Relaxed surfaces of Ca3Pb2Bi2O12 (R-3)

Miller indices refer to the conventional cell with roughly a = 5.6 Å, c = 29.4 Å. A slab's termination, or an adsorbate's site, needn't be the most stable one. Unless it was free, the lattice is the bulk crystal's, which may come from another functional.

A (0001) slab (4 Bi, 6 Ca, 24 O and 4 Pb atoms), relaxed in r2SCAN+rVV10:
38
Lattice="5.6297 0 0 -2.8149 4.8755 0 0 0 33.5852" pbc="T T F"
O 1.097 1.924 8.155
O -1.697 2.963 8.155
O 0.6 4.864 8.155
Ca 0 0 8.33
Bi 0 3.25 9.32
Pb 2.815 1.625 9.44
O -0.824 1.584 10.364
O 1.855 3.37 10.364
O -1.031 4.797 10.364
Ca 0 0 11.878
O 3.693 0.128 13.201
O 1.079 1.614 13.201
O 3.673 3.134 13.201
Pb 0 3.25 14.016
Bi 2.815 1.625 14.406
O -1.03 1.917 15.515
O 1.67 3.025 15.515
O -0.639 4.809 15.515
Ca 0 0 16.276
Ca 0 3.25 17.31
O 3.96 0.226 18.07
O 1.03 1.333 18.07
O 3.454 3.317 18.07
Bi 2.815 1.625 19.179
Pb 0 0 19.569
O 1.957 0.116 20.384
O 4.551 1.637 20.384
O 1.937 3.122 20.384
Ca 0 3.25 21.707
O 0.824 1.666 23.221
O -1.784 3.329 23.221
O 0.96 4.756 23.221
Pb 2.815 1.625 24.145
Bi 0 0 24.265
Ca 0 3.25 25.256
O 1.697 0.287 25.43
O 4.533 1.326 25.43
O 2.215 3.262 25.43

A (0001) slab (6 Bi, 9 Ca, 36 O and 6 Pb atoms), relaxed in r2SCAN+rVV10 with the first 21 atoms held:
57
Lattice="5.6297 0 0 -2.8149 4.8755 0 0 0 43.3876" pbc="T T F"
Ca 0 0 16.273
Ca 0 3.25 17.312
O 3.968 0.225 18.064
O 1.025 1.326 18.064
O 3.451 3.324 18.064
Bi 2.815 1.625 19.153
Pb 0 0 19.583
O 1.974 0.11 20.364
O 4.548 1.654 20.364
O 1.923 3.111 20.364
Ca 0 3.25 21.694
O 0.841 1.515 23.023
O -1.923 3.389 23.023
O 1.082 4.846 23.023
Pb 2.815 1.625 23.804
Bi 0 0 24.234
O 1.789 0.299 25.324
O 4.476 1.4 25.324
O 2.179 3.176 25.324
Ca 0 3.25 26.075
Ca 2.815 1.625 27.115
O 1.097 1.924 8.155
O -1.697 2.963 8.155
O 0.6 4.864 8.155
Ca 0 0 8.33
Bi 0 3.25 9.32
Pb 2.815 1.625 9.44
O -0.824 1.584 10.364
O 1.855 3.37 10.364
O -1.031 4.797 10.364
Ca 0 0 11.878
O 3.693 0.128 13.201
O 1.079 1.614 13.201
O 3.673 3.134 13.201
Pb 0 3.25 14.016
Bi 2.815 1.625 14.406
O -1.03 1.917 15.515
O 1.67 3.025 15.515
O -0.639 4.809 15.515
O 0.639 1.692 27.872
O -1.67 3.476 27.872
O 1.03 4.583 27.872
Bi 0 0 28.982
Pb 0 3.25 29.372
O 1.736 0.012 30.187
O 4.752 1.497 30.187
O 1.957 3.367 30.187
Ca 2.815 1.625 31.509
O 3.639 0.041 33.023
O 1.031 1.704 33.023
O 3.775 3.131 33.023
Pb 0 0 33.947
Bi 0 3.25 34.067
Ca 2.815 1.625 35.058
O -0.6 1.637 35.233
O 1.697 3.537 35.233
O -1.097 4.577 35.233
